Relaxed surfaces of TiAl9Cu5S20 (Cm)

Miller indices refer to the conventional cell with roughly a = 12.1 Å, b = 7.0 Å, c = 28.9 Å, beta = 98.0°. A slab's termination, or an adsorbate's site, needn't be the most stable one. Unless it was free, the lattice is the bulk crystal's, which may come from another functional.

A (111) slab (36 Al, 20 Cu, 80 S and 4 Ti atoms, net moment 2.4 μB), relaxed in r2SCAN with the first 50 atoms held:
140
Lattice="7.0074 0 0 -0.068 29.7844 0 0 0 26.4576" pbc="T T F"
S 1.831 23.131 11.412
S 5.121 23.137 11.412
S 1.626 8.312 11.539
S 5.332 8.312 11.538
Cu 3.479 12.003 11.473
Al 1.726 15.718 11.475
Al 5.229 15.719 11.475
Cu -0.028 19.434 11.477
S -0.026 14.139 11.956
S 3.428 28.854 12.019
Al 6.984 6.643 12.056
S 3.478 14.185 12.092
Al 3.475 21.495 12.062
S -0.06 28.91 12.11
Cu 3.47 1.257 12.625
S 1.629 4.96 12.571
S 5.334 4.96 12.569
Cu -0.028 23.529 12.64
Al 1.719 27.277 12.642
Ti 5.21 27.297 12.648
S 1.826 19.865 12.713
S 5.125 19.865 12.713
Al 6.987 3.35 13.212
S 6.98 10.644 13.191
Al 3.474 18.191 13.228
S 3.465 25.697 13.154
S 3.476 10.692 13.327
S -0.036 25.75 13.267
S 1.825 16.513 13.743
S 5.125 16.514 13.743
Cu 3.482 5.404 13.811
Al 1.723 9.112 13.807
Al 5.23 9.112 13.807
Cu -0.029 12.828 13.81
S 1.634 1.688 13.862
S 5.308 1.702 13.856
S 6.981 7.531 14.29
Ti 6.952 0.033 14.37
S 3.477 7.585 14.427
Al 3.474 14.889 14.396
S 3.475 22.189 14.365
S -0.03 22.251 14.508
S 1.564 28.089 14.892
S 5.247 28.106 14.94
S 1.825 13.261 15.047
S 5.124 13.261 15.047
Cu -0.03 16.949 14.981
Al 1.721 20.665 14.983
Al 5.225 20.66 14.982
Cu 3.497 24.351 14.992
S 3.476 12.183 7.109
S 3.279 3.003 7.234
S -0.028 12.306 7.48
S 1.645 17.98 7.731
S 5.288 17.982 7.741
S 5.208 3.114 7.982
Al 1.824 10.932 8.169
Al 5.132 10.932 8.167
Al -0.035 19.243 8.213
S -0.029 23.706 8.244
Cu 3.474 14.025 8.312
S 3.483 9.262 8.399
S -0.019 9.39 8.417
S 3.477 23.988 8.539
Cu 0.018 7.31 8.58
Al -0.03 16.539 8.679
Ti 3.667 1.35 8.773
S 5.181 29.459 8.835
S 1.818 29.674 8.867
Cu 3.47 18.585 9.09
S 1.604 14.891 9.151
S 5.342 14.892 9.152
Al 1.76 22.563 9.215
Al 5.188 22.561 9.216
S 3.472 20.872 9.503
Cu -0.002 25.564 9.478
S 3.452 5.629 9.647
S -0.033 20.881 9.62
S -0.005 5.573 9.743
Al -0.029 13.222 9.687
Al 3.448 28.262 9.815
Cu 0.018 0.403 10.168
Cu 3.477 7.828 10.151
Al 5.176 4.147 10.251
S 5.35 11.602 10.349
S 1.858 26.51 10.332
S 5.135 26.475 10.34
Al 1.788 4.225 10.441
S 1.605 11.603 10.351
S 3.445 2.55 10.785
S 0.004 2.612 10.836
Al 3.477 24.797 10.809
Al 6.981 9.935 10.892
S -0.028 17.248 10.886
S 3.467 17.282 10.965
S 6.932 19.136 15.427
S 6.995 4.057 15.53
S 3.46 19.081 15.478
Al 0.003 26.314 15.545
S 3.488 4.021 15.591
Al 3.442 11.554 15.618
Al 1.707 2.551 16.136
Al 5.277 2.559 16.146
S 1.808 9.913 16.142
S 5.11 9.941 16.162
S 1.634 24.711 16.157
S 5.36 24.777 16.161
Cu -0.014 6.333 16.311
Cu 3.376 28.36 16.286
Al 3.481 8.134 16.631
S 6.982 1.001 16.701
S 3.482 0.888 16.766
Al 6.941 23.053 16.835
Cu 6.624 28.623 16.799
Cu -0.026 10.988 16.945
S 3.731 15.548 16.888
S 0.517 16.197 17.07
Al 1.843 14.042 17.197
Al 5.063 13.693 17.258
S 5.288 21.426 17.274
Cu 3.722 17.822 17.4
S 1.529 21.293 17.378
S 5.085 6.74 17.546
Al 3.486 5.061 17.639
S 1.888 6.74 17.559
Al 6.91 19.553 17.63
S 3.358 12.426 17.954
S -0.014 12.974 18.143
S 1.481 17.686 18.09
Cu 3.41 22.258 18.132
S 6.927 27.021 18.208
S 3.412 27.126 18.191
Ti 1.813 25.376 18.349
Al 5.125 25.481 18.329
Al 3.483 2.223 18.496
S 1.741 3.463 18.484
S 5.224 3.468 18.491
S 5.224 18.613 18.787
S 6.949 24.024 19.039
S 3.507 24.101 19.351

A (20-3) slab (36 Al, 20 Cu, 80 S and 4 Ti atoms, net moment 0.5 μB), relaxed in r2SCAN with the first 54 atoms held:
140
Lattice="7.0133 0 0 3.5066 31.9183 0 0 0 25.4337" pbc="T T F"
Cu 7.013 14.264 10.743
S 7.013 5.312 10.849
S 5.157 21.385 10.931
S 8.87 21.385 10.931
S 3.507 5.339 10.992
Al 3.507 19.639 11.133
Al 1.753 3.698 11.18
Al 5.26 3.698 11.18
S 5.158 17.905 11.342
S 8.868 17.905 11.342
S 7.013 2.049 11.359
S 3.507 2.087 11.517
Cu 7.013 25.046 11.525
Al 3.507 16.188 11.686
Cu 7.013 7.351 11.851
S 3.507 30.314 11.946
S 1.856 14.47 12.035
S 5.157 14.47 12.035
S 7.013 30.309 12.1
Al 3.507 12.732 12.242
Al 5.267 28.703 12.28
Al 8.76 28.703 12.28
S 1.856 10.991 12.447
S 5.157 10.991 12.447
S 3.507 27.081 12.417
Cu 7.013 18.122 12.638
S 7.013 27.07 12.552
Al 3.507 9.274 12.796
Cu 7.013 0.463 12.971
S 3.507 23.377 12.973
S 1.856 7.56 13.145
S 5.157 7.56 13.145
S 7.013 23.424 13.094
Al 3.507 5.819 13.349
Al 5.247 21.754 13.296
Al 8.779 21.754 13.296
S 3.507 20.124 13.498
S 1.856 4.08 13.556
S 5.157 4.08 13.556
Cu 7.013 11.197 13.74
S 7.013 20.179 13.652
Al 3.507 2.365 13.906
Cu 3.507 25.407 13.937
S 3.507 16.462 14.078
S 7.013 16.492 14.221
S 1.859 0.635 14.25
S 5.154 0.635 14.25
Al 1.751 14.85 14.412
Al 5.262 14.85 14.412
Al 7.013 30.828 14.458
S 3.507 13.211 14.6
S 7.013 13.233 14.742
S 5.34 29.071 14.661
S 8.686 29.071 14.661
S 7.013 25.773 7.319
S 1.745 10.036 7.56
S 5.268 10.036 7.56
S 3.507 26.004 7.606
Al 7.013 11.253 7.768
S 1.606 6.665 7.893
S 5.407 6.665 7.893
S 7.013 22.738 8.028
Cu 3.507 3.222 8.146
Al 7.013 8.329 8.101
S 3.507 22.87 8.143
Al 5.327 24.369 8.15
Al 8.7 24.369 8.15
S 7.013 19.09 8.376
Al 7.013 5.161 8.585
S 1.486 3.253 8.653
S 5.527 3.253 8.653
S 3.507 19.132 8.747
Cu 7.013 27.419 8.809
Cu 3.507 14.005 8.949
S 7.013 15.958 8.984
S 5.15 31.702 9.033
S 8.876 31.702 9.033
S 3.507 16.086 9.07
Al 5.356 17.633 9.096
Al 8.671 17.633 9.096
Al 7.013 1.427 9.189
Cu 3.507 6.864 9.199
Cu 7.013 21.053 9.531
Ti 3.507 30.179 9.648
S 7.013 12.238 9.715
S 3.507 12.114 9.842
Ti 3.507 26.654 9.8
S 5.205 28.358 9.754
S 8.822 28.358 9.754
Al 1.791 10.506 10.068
Al 5.223 10.506 10.068
S 7.013 8.973 10.309
Cu 3.507 0.039 10.443
S 3.507 8.903 10.379
S 5.12 24.869 10.377
S 8.907 24.869 10.377
Al 3.507 23.061 10.529
Cu 7.013 4.109 14.999
S 5.356 25.598 15.146
S 8.67 25.598 15.146
Ti 7.013 27.405 15.085
S 7.013 9.549 15.181
Cu 3.507 18.528 15.234
S 3.507 9.515 15.335
Al 1.669 7.895 15.535
Al 5.344 7.895 15.535
S 7.013 6.205 15.675
Ti 7.013 23.862 15.656
S 3.507 6.419 15.823
S 5.367 22.099 15.763
S 8.66 22.099 15.763
Al 7.013 20.213 15.916
Cu 3.507 29.369 16.134
Cu 3.507 11.617 16.319
Al 7.013 17.099 16.409
Al 1.692 0.846 16.508
Al 5.321 0.846 16.508
S 3.507 2.431 16.537
S 7.013 2.498 16.623
S 5.39 18.74 16.608
S 8.637 18.74 16.608
Cu 3.507 4.514 16.691
Cu 3.507 22.91 16.697
S 7.013 31.263 16.848
S 5.525 15.262 16.934
S 8.502 15.262 16.934
Al 7.013 13.364 17.001
S 3.507 31.34 17.231
Al 7.013 10.273 17.342
Al 5.154 26.02 17.407
Al 8.872 26.02 17.407
S 7.013 27.581 17.417
Cu 3.507 15.346 17.458
S 3.507 27.659 17.636
S 1.627 11.846 17.652
S 5.386 11.846 17.652
S 7.013 24.494 17.906
S 1.066 8.245 17.958
S 5.947 8.245 17.958
S 3.507 24.56 18.179
